Relaxed point defects in GeCo5 (P4/mmm)

Each is one defect in a periodic cell, named by the atoms that it adds and removes. Nearby atoms may have rearranged, and its site needn't be the most stable one. Unless it was free, the lattice is the bulk crystal's, which may come from another functional.

One interstitial H atom (Co50Ge10H, net moment 83.4 μB), relaxed in r2SCAN with the lattice free:
61
Lattice="7.1314 -3.5657 0 3.5657 7.1314 0 0 0 10.6927" pbc="T T T"
Co 3.567 -1.775 0.006
Co 7.075 -1.774 0.006
Co 1.797 -0.057 0.006
Co 5.36 0.011 0.006
Co 8.924 0.079 0.006
H 1.795 1.794 0.006
Co 3.645 1.796 0.006
Co 7.154 1.797 0.006
Co 5.363 3.566 0.006
Co 8.923 3.587 0.006
Co 3.577 5.36 0.006
Co 5.35 -1.761 1.823
Ge 0.03 0.034 1.825
Ge 3.554 0.029 1.825
Ge 7.166 -0.007 1.825
Co 1.795 1.794 1.789
Co 5.371 1.783 1.823
Co 8.936 1.804 1.823
Ge 3.559 3.553 1.825
Ge 7.143 3.577 1.836
Co 5.35 5.349 1.823
Co 3.57 -1.768 3.647
Co 7.15 -1.77 3.65
Co 1.793 0.018 3.65
Co 5.36 0.011 3.645
Co 3.57 1.792 3.65
Co 7.15 1.79 3.647
Co 1.796 3.569 3.65
Co 5.356 3.569 3.647
Co 8.93 3.584 3.647
Co 3.577 5.36 3.645
Co 5.36 -1.771 5.352
Co 0.015 0.016 5.352
Co 3.572 0.015 5.352
Co 7.148 0.007 5.352
Co 1.795 1.794 5.352
Co 5.36 1.793 5.352
Co 8.927 1.794 5.352
Co 3.574 3.572 5.352
Co 7.143 3.577 5.352
Co 5.36 5.36 5.352
Co 3.57 -1.768 7.057
Co 7.15 -1.77 7.055
Co 1.793 0.018 7.055
Co 5.36 0.011 7.06
Co 3.57 1.792 7.055
Co 7.15 1.79 7.057
Co 1.796 3.569 7.055
Co 5.356 3.569 7.057
Co 8.93 3.584 7.057
Co 3.577 5.36 7.06
Co 5.35 -1.761 8.882
Ge 0.03 0.034 8.879
Ge 3.554 0.029 8.879
Ge 7.166 -0.007 8.879
Co 1.795 1.794 8.915
Co 5.371 1.783 8.882
Co 8.936 1.804 8.882
Ge 3.559 3.553 8.879
Ge 7.143 3.577 8.869
Co 5.35 5.349 8.882
